Relaxed point defects in BaSrSn2Se4 (P2)

Each is one defect in a periodic cell, named by the atoms that it adds and removes. Nearby atoms may have rearranged, and its site needn't be the most stable one. Unless it was free, the lattice is the bulk crystal's, which may come from another functional.

Sb in place of one Se atom (Ba6SbSe23Sn12Sr6, charge -1), relaxed in r2SCAN+rVV10:
48
Lattice="0.0326 6.2953 -8.4611 9.4355 6.2953 0.0177 9.468 -6.2953 -8.4435" pbc="T T T"
Se 9.109 -0.215 -14.962
Sr 14.264 3.232 -14.862
Se 14.476 6.413 -14.804
Ba 11.723 -0.078 -13.046
Ba 11.702 6.533 -13.02
Sb 11.657 3.247 -12.812
Se 7.096 3.26 -12.677
Se 16.467 3.266 -12.739
Ba 7.24 0.104 -12.351
Se 13.903 0.064 -10.565
Sr 14.101 3.208 -10.572
Se 13.93 6.396 -10.554
Sn 10.027 9.599 -10.553
Sn 9.946 -3.017 -10.513
Sr 4.788 3.23 -10.515
Sn 9.917 3.354 -10.505
Se 9.828 -0.251 -10.416
Se 9.825 6.213 -10.397
Sn 11.953 0.167 -8.606
Sn 2.515 6.42 -8.632
Sn 11.958 6.435 -8.628
Se 11.861 -3.321 -8.486
Se 16.394 3.014 -8.528
Se 11.899 9.295 -8.467
Se 11.905 2.988 -8.443
Se 7.092 9.237 -8.449
Sn 6.994 0.06 -8.265
Sn 16.379 0.249 -8.308
Se 7.02 2.95 -8.34
Sn 6.995 6.387 -8.299
Se 9.113 -0.178 -6.459
Se 9.069 6.054 -6.46
Sr 14.28 3.229 -6.355
Se 5.016 6.376 -6.355
Sn 8.926 9.608 -6.359
Se 5.015 0.08 -6.327
Sr 4.762 3.204 -6.328
Sn 8.925 3.277 -6.336
Sn 9.222 -2.977 -6.23
Ba 11.688 6.378 -4.591
Se 7.003 3.263 -4.228
Se 2.487 3.167 -4.14
Se 11.989 3.324 -4.131
Ba 7.211 0.09 -3.871
Ba 7.194 6.406 -3.855
Se 4.466 0.092 -2.099
Sr 4.705 3.204 -2.068
Se 9.823 6.09 -1.975

Sb in place of one Se atom (Ba6SbSe23Sn12Sr6, charge +1, atomic moments summing to 1.1 μB), relaxed in r2SCAN+rVV10:
48
Lattice="0.0326 6.2953 -8.4611 9.4355 6.2953 0.0177 9.468 -6.2953 -8.4435" pbc="T T T"
Se 9.157 -0.241 -14.961
Sr 14.331 3.221 -14.721
Ba 11.734 0.11 -13.026
Ba 11.752 6.405 -13.02
Se 7.124 3.268 -12.763
Se 16.498 3.274 -12.68
Se 11.955 3.273 -12.599
Ba 7.236 0.115 -12.382
Sn 9.848 -2.948 -10.641
Sn 10.03 3.294 -10.551
Sn 10.002 9.544 -10.582
Se 13.927 0.093 -10.543
Sr 4.754 3.237 -10.541
Sr 14.18 3.231 -10.504
Se 13.948 6.398 -10.532
Se 9.809 -0.159 -10.438
Se 9.874 6.076 -10.412
Sn 11.939 0.098 -8.669
Sn 2.453 6.307 -8.659
Sn 11.963 6.437 -8.622
Se 11.888 9.357 -8.461
Se 7.056 2.997 -8.401
Se 11.895 2.981 -8.443
Se 16.552 2.977 -8.415
Se 7.085 9.275 -8.4
Sn 16.439 0.091 -8.28
Sn 6.941 0.168 -8.292
Sn 6.98 6.419 -8.276
Sb 11.591 -3.22 -8.22
Sn 8.978 -2.9 -6.469
Se 9.101 -0.201 -6.48
Se 9.102 6.056 -6.473
Se 14.433 0.098 -6.373
Se 4.996 6.372 -6.362
Se 5.002 0.096 -6.329
Sr 4.775 3.225 -6.336
Sr 14.233 3.23 -6.345
Sn 8.946 3.303 -6.334
Sn 8.971 9.584 -6.327
Ba 11.692 6.413 -4.547
Se 7.015 3.27 -4.224
Se 11.929 3.27 -4.168
Se 2.484 3.276 -4.139
Ba 7.208 6.407 -3.88
Ba 7.214 0.106 -3.845
Se 4.433 0.11 -2.063
Sr 4.738 3.245 -2.07
Se 9.79 6.003 -1.965

Sb in place of one Se atom (Ba6SbSe23Sn12Sr6, charge +3), relaxed in r2SCAN+rVV10:
48
Lattice="0.0326 6.2953 -8.4611 9.4355 6.2953 0.0177 9.468 -6.2953 -8.4435" pbc="T T T"
Se 9.225 -0.213 -14.912
Sr 14.268 3.248 -14.795
Se 14.437 6.435 -14.781
Ba 11.601 6.426 -13.303
Ba 11.72 0.189 -12.845
Se 16.549 3.297 -12.705
Se 7.176 3.374 -12.747
Se 12.062 3.371 -12.572
Ba 7.271 0.171 -12.392
Sr 4.632 3.268 -10.608
Sn 10.122 3.309 -10.575
Sn 9.904 9.55 -10.58
Sn 9.873 -3.215 -10.506
Se 14.005 0.074 -10.476
Sr 14.318 3.214 -10.509
Se 10.01 6.057 -10.492
Se 14.245 6.385 -10.184
Se 9.742 -0.347 -10.15
Se 6.879 3.125 -8.459
Sn 2.454 6.376 -8.545
Se 11.777 9.231 -8.488
Se 11.781 -3.412 -8.415
Sn 12.297 0.277 -8.442
Se 16.624 2.74 -8.443
Se 12.037 2.985 -8.437
Sn 11.759 6.463 -8.439
Se 7.051 9.215 -8.442
Sn 16.543 -0.033 -8.299
Sn 6.862 6.479 -8.263
Sn 6.507 0.555 -8.236
Sb 9.136 -0.331 -7.62
Sn 9.088 -3.257 -6.501
Se 9.111 6.095 -6.539
Sr 4.624 3.331 -6.308
Sn 8.926 3.336 -6.345
Sr 14.344 3.263 -6.327
Se 4.92 6.443 -6.309
Sn 9.029 9.555 -6.325
Se 5.014 0.17 -6.177
Ba 11.631 6.388 -4.47
Se 7.003 3.269 -4.308
Se 11.83 3.22 -4.227
Se 2.337 3.307 -4.161
Ba 7.211 6.399 -3.94
Ba 7.191 0.166 -3.614
Se 4.414 0.101 -2.091
Sr 4.616 3.206 -2.054
Se 9.719 6.037 -1.906

Sb in place of one Se atom (Ba6SbSe23Sn12Sr6, atomic moments summing to 0.6 μB), relaxed in r2SCAN+rVV10:
48
Lattice="0.0326 6.2953 -8.4611 9.4355 6.2953 0.0177 9.468 -6.2953 -8.4435" pbc="T T T"
Se 9.122 -0.278 -14.961
Sr 14.326 3.21 -14.732
Ba 11.725 0.111 -13.073
Ba 11.739 6.395 -13.018
Se 16.483 3.267 -12.678
Se 6.962 3.262 -12.619
Se 11.927 3.264 -12.593
Ba 7.219 0.131 -12.38
Sn 9.926 -2.943 -10.618
Se 13.913 0.102 -10.582
Se 9.818 -0.141 -10.473
Sr 4.725 3.229 -10.512
Sr 14.191 3.224 -10.501
Sn 10.004 3.304 -10.538
Se 13.921 6.376 -10.529
Sn 10.008 9.586 -10.532
Se 9.846 6.086 -10.415
Sn 11.934 0.073 -8.69
Sn 2.521 6.422 -8.685
Sn 11.956 6.36 -8.616
Se 7.068 2.952 -8.385
Se 16.536 2.955 -8.393
Se 2.432 3.106 -8.446
Se 11.902 3.089 -8.444
Se 7.09 9.235 -8.402
Sb 11.673 -3.117 -8.264
Sn 6.987 0.116 -8.278
Sn 16.42 0.131 -8.281
Sn 6.994 6.393 -8.287
Se 9.129 -0.258 -6.488
Se 9.097 6.029 -6.471
Sn 9.125 -3.031 -6.417
Se 4.995 0.08 -6.352
Se 14.407 0.082 -6.377
Se 5.01 6.365 -6.364
Sr 4.785 3.214 -6.343
Sr 14.247 3.218 -6.306
Sn 8.956 3.267 -6.324
Sn 8.975 9.562 -6.336
Ba 11.693 6.413 -4.56
Se 7.016 3.25 -4.224
Se 2.503 3.282 -4.189
Se 11.892 3.267 -4.155
Ba 7.212 0.064 -3.885
Ba 7.214 6.396 -3.87
Se 4.455 0.105 -2.1
Sr 4.721 3.237 -2.074
Se 9.81 6.06 -1.965

Sb in place of one Se atom (Ba6SbSe23Sn12Sr6, charge +2, atomic moments summing to 0.6 μB), relaxed in r2SCAN+rVV10:
48
Lattice="0.0326 6.2953 -8.4611 9.4355 6.2953 0.0177 9.468 -6.2953 -8.4435" pbc="T T T"
Se 9.216 -0.243 -14.854
Sr 14.258 3.23 -14.784
Se 14.514 6.427 -14.774
Ba 11.781 6.407 -13.054
Ba 11.712 0.137 -12.795
Se 7.155 3.326 -12.731
Se 16.514 3.292 -12.684
Se 11.996 3.299 -12.58
Ba 7.276 0.144 -12.281
Sr 4.636 3.283 -10.606
Sn 10.049 3.315 -10.566
Sn 9.928 9.593 -10.601
Se 14.027 0.094 -10.461
Sr 14.276 3.243 -10.509
Se 9.831 6.055 -10.489
Se 13.926 6.435 -10.498
Sn 9.912 -3.222 -10.44
Se 9.777 -0.344 -9.957
Sn 2.521 6.378 -8.577
Sn 11.824 6.467 -8.581
Se 6.89 3.067 -8.465
Se 11.775 9.262 -8.507
Se 11.837 -3.415 -8.408
Sn 12.305 0.297 -8.393
Sn 6.605 0.385 -8.381
Se 16.621 2.834 -8.422
Se 12.011 3.014 -8.441
Se 7.056 9.247 -8.407
Sn 16.561 0.03 -8.276
Sn 6.889 6.464 -8.276
Sb 9.302 -0.256 -7.354
Se 9.082 6.092 -6.527
Sn 9.093 -3.222 -6.428
Sn 8.875 3.32 -6.377
Se 4.949 0.148 -6.331
Sr 4.634 3.297 -6.347
Sr 14.33 3.257 -6.333
Se 4.888 6.426 -6.307
Sn 9.004 9.546 -6.313
Ba 11.634 6.401 -4.531
Se 6.956 3.273 -4.316
Se 11.829 3.262 -4.244
Se 2.374 3.288 -4.122
Ba 7.17 0.147 -3.866
Ba 7.201 6.397 -3.943
Se 4.465 0.113 -2.141
Sr 4.663 3.21 -2.051
Se 9.748 6.09 -1.934
